Relaxed structures from a DFT study of an O vacancy near the interface of HfO2/SiO2 on Si(001)

They can include metastable forms and reference structures, such as a clean host or a free molecule. Learned potentials proposed many of the starting structures, and made any amorphous part.

A periodic cell (H4Hf33O129Si122), relaxed in HSE06:
288
Lattice="10.8885 0 0 0 10.8885 0 1.0762 -0.3654 37.9438" pbc="T T T"
O 2.833 2.671 0.144
Si 4.036 3.786 0.076
O 8.333 8.094 0.204
Si 9.471 9.252 0.266
Si 1.57 1.686 0.415
Si 2.024 7.037 0.362
Si 4.113 9.379 0.415
Si 7.21 6.963 0.504
Si 7.53 1.779 0.578
Si 9.189 3.559 0.62
Si 0.256 8.127 1.532
Si 2.823 0.028 1.609
Si 5.662 2.778 1.58
Si 3.078 5.409 1.622
Si 8.497 -0.002 1.717
Si 5.642 8.186 1.739
Si 8.315 5.371 1.795
Si 0.106 2.739 1.856
Si 4.277 1.375 2.934
Si 1.597 4.141 3.018
Si 9.798 6.779 2.983
Si 1.535 9.506 2.991
Si 7.045 9.557 3.04
Si 6.913 4.081 3.12
Si 4.348 6.761 3.082
Si 9.791 1.272 3.192
Si 2.942 2.725 4.345
Si 5.635 0.023 4.352
Si 8.343 2.688 4.409
Si 0.242 5.468 4.4
Si 8.416 8.149 4.354
Si 2.922 8.153 4.352
Si 5.65 5.446 4.507
Si 0.267 10.815 4.484
Si 9.745 4.074 5.732
Si 4.293 9.523 5.723
Si 6.983 1.349 5.759
Si 1.62 1.359 5.761
Si 4.257 4.065 5.779
Si 1.577 6.825 5.758
Si 7.065 6.816 5.777
Si 9.742 9.48 5.781
Si 2.962 -0.002 7.127
Si 8.366 -0.017 7.09
Si 0.219 2.713 7.098
Si 5.642 2.715 7.115
Si 8.406 5.431 7.129
Si 2.917 5.455 7.111
Si 0.215 8.139 7.14
Si 5.67 8.177 7.104
Si 9.723 1.348 8.447
Si 4.32 1.361 8.497
Si 1.565 4.099 8.463
Si 7.01 4.068 8.467
Si 4.301 6.797 8.462
Si 9.751 6.79 8.511
Si 1.579 9.514 8.47
Si 7.032 9.531 8.477
Si 5.7 0.01 9.843
Si 11.063 -0.035 9.798
Si 8.355 2.694 9.825
Si 2.958 2.769 9.807
Si 5.657 5.433 9.829
Si 2.959 8.168 9.829
Si 8.373 8.162 9.849
Si 11.105 5.427 9.859
Si 1.565 1.366 11.045
Si 4.322 4.093 11.24
Si 9.689 4.072 11.171
Si 1.592 6.809 11.189
Si 6.992 6.803 11.194
Si 4.359 9.523 11.175
Si 9.712 9.524 11.236
Si 7.032 1.346 11.26
Si 2.972 0.076 12.375
Si 11.064 2.642 12.405
Si 8.343 5.451 12.547
Si 11.115 8.162 12.548
Si 5.681 2.719 12.627
Si 2.974 5.506 12.576
Si 5.686 8.168 12.606
Si 8.336 -0.053 12.666
Si 1.535 4.032 13.677
Si 1.673 9.596 13.718
Si 4.282 1.305 13.903
Si 9.786 1.313 13.901
Si 9.735 6.807 13.903
Si 7.015 4.112 13.999
Si 4.26 6.91 14.026
Si 7.009 9.466 14.125
Si 2.625 2.512 15.04
Si 10.936 5.168 15.035
Si 0.563 0.176 15.133
Si 8.725 2.956 15.161
Si 3.285 8.77 15.194
Si 5.102 10.39 15.201
Si 5.859 5.758 15.291
Si 8.249 7.838 15.441
O 1.57 1.384 15.566
O 9.841 4.073 15.633
O 7.069 6.757 15.736
H 0.829 5.787 16.127
O 3.036 3.325 16.385
O 8.176 2.192 16.497
O 11.213 10.251 16.539
H 5.38 -0.071 16.602
O 5.13 5.402 16.704
O 2.506 8.668 16.666
O 8.916 8.093 16.931
Si 1.297 9.373 17.514
Si 2.582 3.39 17.935
O 6.474 3.544 17.883
Si 7.864 2.723 17.992
O 10.044 5.931 17.984
O 1.067 3.999 18.07
Si 5.316 4.645 18.109
Si 9.798 7.52 18.178
O 11.235 8.258 18.197
O 9.221 3.494 18.471
O 2.655 1.912 18.556
O 3.826 4.21 18.605
Si 10.499 4.51 18.636
O 1.966 10.274 18.68
O 7.47 1.516 18.965
O 5.941 5.562 19.289
Si 2.057 0.773 19.514
O 9.033 7.769 19.617
O 11.441 1.272 19.889
O 6.656 10.099 19.981
O 10.703 4.742 20.21
Si 7.526 0.567 20.258
O 9.117 0.272 20.461
Si 6.371 5.2 20.81
O 2.922 0.614 20.863
Si 10.384 1.046 21.062
O 7.812 4.55 21.1
Si 9.198 8.003 21.217
Hf 5.989 8.818 21.303
O 5.264 4.182 21.448
O 6.362 6.676 21.502
O 7.061 1.232 21.644
O 10.353 8.963 21.622
O 3.24 5.788 21.682
Hf 9.707 4.483 21.827
O 10.029 2.431 21.901
O 4.145 8.256 21.889
O 7.848 8.57 22.03
O 9.311 6.591 22.064
O 2.84 3.177 22.184
Si 3.876 4.398 22.209
O 1.552 7.732 22.164
O 11.039 0.3 22.344
Si 3.012 7.217 22.384
O 5.414 10.279 22.588
Hf 3.126 1.066 22.777
Hf 0.693 9.261 23.139
O 11.267 4.824 23.159
Hf 7.57 6.655 23.324
O 2.59 9.989 23.29
Hf 6.571 0.874 23.535
O 4.88 1.958 23.585
O 1.578 1.846 23.732
O 6.462 5.035 23.84
O 3.83 4.629 23.863
Hf 10.43 1.571 23.958
O 8.398 2.012 24.014
O 8.845 4.891 23.952
O 5.874 7.633 24.049
O 3.343 7.24 24.056
Hf 4.438 9.222 24.138
Hf 1.834 3.855 24.192
Hf 10.414 6.059 24.737
O 11.452 7.855 24.671
O 10.631 10.642 24.748
O 8.714 7.462 24.787
O 6.209 10.183 24.909
Hf 7.492 3.635 25.03
Hf 5.034 5.946 25.002
O 3.703 0.357 25.085
O 10.997 3.084 25.274
O 6.566 1.705 25.539
O 1.364 5.51 25.465
Hf 4.528 2.211 25.725
O 2.705 3.032 25.908
O 5.576 4.035 25.946
Hf 2.147 7.341 26.022
O 3.699 8.798 26.036
O 6.685 6.297 26.344
O 3.744 6.049 26.52
O 8.599 9.794 26.533
O 9.775 6.022 26.613
Hf 6.816 -0.214 26.771
Hf 8.292 7.606 26.789
Hf 10.518 10.453 26.803
O 1.45 0.796 26.875
O 7.974 3.778 26.929
O 1.273 9.145 26.885
Hf 3.014 10.495 26.924
O 9.922 1.48 27.069
Hf 0.93 2.733 27.179
O 4.686 0.922 27.366
O 6.495 8.853 27.577
Hf 6.5 4.942 27.91
O 9.967 7.959 28.028
O 1.931 6.921 28.078
O 7.249 1.168 28.203
O 10.378 3.939 28.216
O 2.235 3.803 28.341
Hf 8.863 2.523 28.401
O 4.903 3.701 28.486
Hf 3.369 5.488 28.504
O 8.017 6.196 28.555
Hf 9.949 5.884 28.754
O 5.206 6.422 28.857
O 2.769 9.737 28.885
O 10.615 10.352 28.884
Hf 0.826 8.537 28.986
Hf 5.592 1.91 29.242
O 0.921 1.891 29.38
O 7.283 3.484 29.436
Hf 5.755 8.36 29.404
O 5.397 10.513 29.675
O 3.728 1.533 29.924
O 11.056 6.964 30.121
Hf 2.355 2.992 30.23
O 9.263 1.894 30.286
O 2.9 5.12 30.392
O 7.362 8.229 30.391
Hf 3.596 10.392 30.539
Hf 10.886 0.51 30.599
O 9.53 4.672 30.77
O 4.403 8.507 30.91
O 0.905 9.385 30.894
O 5.836 2.543 31.304
Hf 7.915 3.27 31.423
O 1.946 0.878 31.624
O 1.055 3.714 31.675
Si 10.574 4.52 31.982
Si 7.706 8.431 31.953
O 3.502 3.416 32.114
O 7.071 4.948 32.125
Hf 11.155 7.888 32.148
O 9.166 7.872 32.205
O 9.875 0.117 32.294
O 2.392 7.241 32.266
O 7.462 9.977 32.326
Hf 2.507 5.213 32.469
O 7.814 1.731 32.646
Si 4.824 2.641 32.596
O 11.232 5.838 32.623
O 3.216 9.874 32.711
O 6.508 7.616 32.782
Si 8.404 0.27 32.937
O 4.247 1.155 32.936
Si 2.744 0.506 33.015
O 4.727 5.983 32.968
Hf 4.048 7.982 32.971
O 9.772 3.614 33.097
Si 6.372 5.97 33.123
O 11.175 8.722 33.946
O 5.402 3.334 33.961
O 1.909 0.801 34.327
O 2.424 5.236 34.424
O 7.164 5.864 34.545
O 8.238 0.089 34.557
Si 9.981 3.455 34.755
O 3.4 7.652 34.825
O 11.497 2.897 35.107
O 8.793 2.522 35.279
O 9.619 4.925 35.305
O 9.247 7.473 35.267
O 3.451 2.555 35.395
Si 2.433 6.485 35.441
Si 10.743 8.148 35.378
Si 1.929 1.954 35.476
Si 5.086 2.831 35.527
Si 8.473 6.073 35.496
Si 7.823 1.256 35.589
O 6.22 1.625 35.61
O 11.817 7 35.749
O 10.794 9.226 36.619
O 1.822 1.226 36.919
O 2.877 5.901 36.891
O 7.845 5.988 36.992
O 8.207 0.765 37.067
H 10.745 3.613 37.233
H 5.839 9.592 37.153
O 4.112 7.88 37.882

A periodic cell (H4Hf33O129Si122, charge -1, net moment 1 μB), relaxed in HSE06:
288
Lattice="10.8885 0 0 0 10.8885 0 1.0762 -0.3654 37.9438" pbc="T T T"
O 2.83 2.665 0.124
Si 4.033 3.782 0.107
O 8.334 8.085 0.186
Si 9.468 9.247 0.284
Si 1.57 1.682 0.428
Si 2.023 7.038 0.383
Si 4.112 9.373 0.438
Si 7.21 6.961 0.52
Si 7.528 1.776 0.601
Si 9.184 3.553 0.641
Si 2.82 0.024 1.625
Si 5.66 2.772 1.602
Si 3.072 5.407 1.644
Si 0.253 8.125 1.55
Si 8.494 -0.009 1.734
Si 8.311 5.369 1.81
Si 5.643 8.181 1.757
Si 0.107 2.733 1.869
Si 4.271 1.372 2.955
Si 1.593 4.136 3.039
Si 9.794 6.776 3.002
Si 1.53 9.506 3.009
Si 6.908 4.082 3.139
Si 4.348 6.758 3.102
Si 7.044 9.552 3.062
Si 9.791 1.266 3.209
Si 5.632 0.02 4.365
Si 2.939 2.723 4.361
Si 8.34 2.686 4.412
Si 0.238 5.466 4.414
Si 8.416 8.145 4.369
Si 2.919 8.152 4.36
Si 5.646 5.445 4.524
Si 0.266 10.811 4.499
Si 9.738 4.069 5.74
Si 4.288 9.52 5.734
Si 6.984 1.349 5.768
Si 1.619 1.357 5.776
Si 4.255 4.06 5.794
Si 1.577 6.824 5.767
Si 7.064 6.815 5.792
Si 9.742 9.475 5.796
Si 2.961 -0.005 7.131
Si 8.365 -0.018 7.088
Si 0.215 2.712 7.098
Si 5.642 2.711 7.116
Si 8.405 5.427 7.131
Si 2.914 5.454 7.111
Si 0.216 8.135 7.143
Si 5.666 8.176 7.106
Si 9.719 1.348 8.446
Si 4.319 1.359 8.499
Si 1.56 4.098 8.462
Si 7.008 4.065 8.468
Si 4.297 6.798 8.462
Si 9.749 6.787 8.512
Si 1.579 9.51 8.473
Si 7.03 9.531 8.475
Si 5.699 0.006 9.834
Si 11.06 -0.036 9.784
Si 8.354 2.693 9.814
Si 2.955 2.768 9.792
Si 5.653 5.432 9.816
Si 2.96 8.166 9.821
Si 8.371 8.162 9.835
Si 11.103 5.425 9.85
Si 1.563 1.365 11.031
Si 7.033 1.345 11.248
Si 4.319 4.091 11.226
Si 9.687 4.07 11.16
Si 1.591 6.808 11.18
Si 6.991 6.801 11.179
Si 4.361 9.518 11.166
Si 9.709 9.524 11.222
Si 2.971 0.075 12.352
Si 11.064 2.639 12.384
Si 8.342 5.452 12.523
Si 11.112 8.164 12.529
Si 8.336 -0.054 12.649
Si 5.679 2.719 12.605
Si 2.974 5.503 12.559
Si 5.686 8.163 12.587
Si 1.532 4.029 13.659
Si 1.672 9.598 13.699
Si 4.278 1.306 13.88
Si 9.786 1.314 13.884
Si 9.731 6.807 13.883
Si 7.015 4.114 13.975
Si 4.259 6.909 14.01
Si 7.01 9.463 14.105
Si 2.623 2.51 15.018
Si 10.931 5.167 15.01
Si 0.565 0.18 15.111
Si 8.725 2.962 15.136
Si 3.286 8.772 15.168
Si 5.099 10.389 15.172
Si 5.864 5.757 15.268
Si 8.246 7.836 15.419
O 1.571 1.385 15.565
O 9.839 4.076 15.631
O 7.068 6.755 15.736
H 0.82 5.785 16.108
O 3.041 3.318 16.374
O 8.171 2.205 16.484
O 11.213 10.257 16.527
H 5.375 -0.074 16.576
O 5.146 5.387 16.691
O 2.509 8.67 16.654
O 8.912 8.091 16.921
Si 1.299 9.376 17.489
Si 2.585 3.39 17.916
O 6.474 3.533 17.916
Si 7.871 2.721 17.979
O 10.045 5.935 17.991
O 1.071 3.999 18.067
Si 5.318 4.643 18.097
Si 9.8 7.527 18.16
O 11.236 8.266 18.189
O 9.225 3.492 18.472
O 2.656 1.918 18.558
O 3.826 4.212 18.597
Si 10.503 4.509 18.622
O 1.964 10.273 18.671
O 7.499 1.503 18.955
O 5.933 5.566 19.286
Si 2.054 0.771 19.498
O 9.041 7.777 19.613
O 11.439 1.27 19.886
O 6.659 10.1 19.983
O 10.705 4.734 20.204
Si 7.531 0.569 20.253
O 9.117 0.264 20.485
Si 6.368 5.199 20.8
O 2.915 0.614 20.857
Si 10.389 1.044 21.062
O 7.809 4.554 21.104
Si 9.2 8.002 21.21
Hf 5.992 8.813 21.294
O 5.264 4.182 21.449
O 6.357 6.672 21.502
O 7.054 1.24 21.636
O 10.348 8.963 21.639
O 3.24 5.791 21.685
Hf 9.711 4.483 21.815
O 10.033 2.429 21.905
O 4.147 8.258 21.897
O 7.846 8.563 22.026
O 9.314 6.589 22.062
O 2.837 3.181 22.183
Si 3.876 4.399 22.207
O 1.554 7.734 22.168
O 11.054 0.303 22.345
Si 3.013 7.219 22.387
O 5.425 10.272 22.586
Hf 3.119 1.067 22.764
Hf 0.695 9.264 23.143
O 11.266 4.823 23.16
Hf 7.571 6.649 23.318
O 2.596 9.992 23.291
Hf 6.571 0.876 23.526
O 4.875 1.951 23.579
O 1.581 1.849 23.735
O 6.461 5.032 23.842
O 3.832 4.628 23.862
Hf 10.432 1.574 23.957
O 8.4 2.01 24.013
O 8.845 4.891 23.955
O 3.344 7.24 24.059
O 5.877 7.629 24.053
Hf 4.443 9.222 24.137
Hf 1.835 3.857 24.193
Hf 10.414 6.06 24.735
O 11.453 7.858 24.675
O 10.634 10.645 24.75
O 8.712 7.461 24.785
O 6.212 10.186 24.908
Hf 7.493 3.635 25.031
Hf 5.036 5.944 25.005
O 3.705 0.354 25.093
O 10.998 3.084 25.277
O 6.565 1.707 25.533
O 1.364 5.512 25.465
Hf 4.527 2.207 25.722
O 2.707 3.034 25.91
O 5.576 4.033 25.948
Hf 2.149 7.341 26.026
O 3.701 8.797 26.038
O 6.685 6.298 26.348
O 3.744 6.048 26.521
O 8.602 9.795 26.534
O 9.777 6.026 26.613
Hf 6.818 -0.21 26.77
Hf 8.294 7.606 26.788
Hf 10.522 10.455 26.807
O 1.454 0.796 26.878
O 7.976 3.779 26.929
O 1.276 9.146 26.89
Hf 3.018 10.494 26.929
O 9.924 1.481 27.073
Hf 0.933 2.733 27.184
O 4.69 0.925 27.367
O 6.494 8.861 27.579
Hf 6.502 4.944 27.913
O 9.969 7.961 28.029
O 1.936 6.925 28.081
O 7.251 1.173 28.202
O 10.38 3.942 28.215
O 2.238 3.806 28.343
Hf 8.866 2.526 28.406
O 4.906 3.708 28.493
Hf 3.373 5.49 28.511
O 8.02 6.199 28.556
Hf 9.952 5.886 28.759
O 5.209 6.428 28.859
O 2.773 9.741 28.893
O 10.618 10.354 28.886
Hf 0.827 8.538 28.993
Hf 5.595 1.914 29.249
O 0.922 1.894 29.379
O 7.288 3.488 29.439
Hf 5.756 8.366 29.408
O 5.404 10.524 29.682
O 3.728 1.539 29.92
O 11.06 6.963 30.12
Hf 2.355 2.996 30.235
O 9.267 1.896 30.286
O 2.9 5.122 30.395
O 7.362 8.233 30.394
Hf 3.602 10.4 30.548
Hf 10.889 0.512 30.605
O 9.534 4.676 30.77
O 4.407 8.514 30.913
O 0.899 9.386 30.899
O 5.836 2.549 31.304
Hf 7.917 3.274 31.432
O 1.945 0.88 31.622
O 1.055 3.715 31.678
Si 10.574 4.522 31.986
Si 7.709 8.43 31.958
O 3.503 3.417 32.113
O 7.071 4.953 32.124
O 9.169 7.867 32.199
Hf 11.157 7.891 32.163
O 9.875 0.122 32.296
O 2.394 7.243 32.268
O 7.468 9.976 32.331
Hf 2.51 5.214 32.48
O 7.813 1.728 32.638
Si 4.826 2.643 32.602
O 11.235 5.84 32.625
O 3.21 9.875 32.711
O 6.51 7.617 32.785
Si 8.405 0.272 32.947
O 4.247 1.15 32.918
Si 2.741 0.51 33.019
O 4.727 5.987 32.968
Hf 4.046 7.984 32.983
O 9.768 3.617 33.097
Si 6.373 5.97 33.13
O 5.403 3.334 33.962
O 11.166 8.729 33.951
O 1.906 0.805 34.327
O 2.431 5.242 34.428
O 7.165 5.864 34.548
O 8.238 0.095 34.562
Si 9.98 3.456 34.763
O 3.398 7.654 34.826
O 11.497 2.898 35.101
O 8.787 2.524 35.271
O 9.618 4.929 35.302
O 9.242 7.475 35.262
O 3.45 2.558 35.38
Si 10.736 8.151 35.39
Si 1.931 1.956 35.485
Si 5.087 2.841 35.545
Si 8.471 6.075 35.51
Si 2.431 6.486 35.456
Si 7.819 1.259 35.604
O 6.218 1.625 35.604
O 11.81 6.997 35.733
O 10.797 9.223 36.628
O 1.823 1.226 36.92
O 2.87 5.908 36.901
O 7.843 5.987 36.999
O 8.209 0.773 37.075
H 10.725 3.598 37.243
H 5.836 9.586 37.172
O 4.114 7.874 37.885
